Relaxed crystal structures

Ca3BN3 (Cmcm), relaxed in r2SCAN:
{"group": "Cmcm", "cell": {"a": 7.858, "b": 9.814, "c": 4.884}, "sites": [["Ca", "8g", 0.2908, 0.1203, 0.25], ["Ca", "4c", 0, 0.1062, 0.75], ["B", "4c", 0.5, 0.2108, 0.75], ["N", "8g", 0.6704, 0.1423, 0.75], ["N", "4c", 0.5, 0.3722, 0.75]]}

Ca3AlN3 (Cmcm), no spin, relaxed in r2SCAN:
{"group": "Cmcm", "cell": {"a": 8.556, "b": 10.291, "c": 4.996}, "sites": [["Ca", "8g", 0.2723, 0.1171, 0.25], ["Ca", "4c", 0, 0.1022, 0.75], ["Al", "4c", 0.5, 0.195, 0.75], ["N", "8g", 0.6981, 0.1278, 0.75], ["N", "4c", 0.5, 0.3771, 0.75]]}

Ca3AlN3 (C2/m), relaxed in r2SCAN:
{"group": "C2/m", "cell": {"a": 6.593, "b": 10.339, "c": 6.009, "beta": 98.92}, "sites": [["Ca", "4g", 0, 0.2444, 0], ["Ca", "4h", 0, 0.1843, 0.5], ["Ca", "4i", 0.617, 0, 0.3459], ["Al", "4i", 0.18, 0, 0.138], ["N", "4i", 0.9015, 0, 0.1877], ["N", "8j", 0.3166, 0.1482, 0.2679]]}

Ca3AlN3 (C2/m), relaxed in PBE:
{"group": "C2/m", "cell": {"a": 6.631, "b": 10.413, "c": 6.061, "beta": 98.91}, "sites": [["Ca", "4g", 0, 0.1852, 0], ["Ca", "4h", 0, 0.2443, 0.5], ["Ca", "4i", 0.3837, 0, 0.1572], ["Al", "4i", 0.1804, 0, 0.6385], ["N", "4i", 0.0985, 0, 0.312], ["N", "8j", 0.182, 0.3514, 0.2328]]}

Ca3CrN3 (R-3), relaxed in r2SCAN:
{"group": "R-3", "cell": {"a": 9.025, "c": 9.193}, "sites": [["Ca", "18f", 0.2223, 0.9481, 0.1636], ["Cr", "6c", 0, 0, 0.3747], ["N", "18f", 0.2089, 0.1654, 0.3172]]}
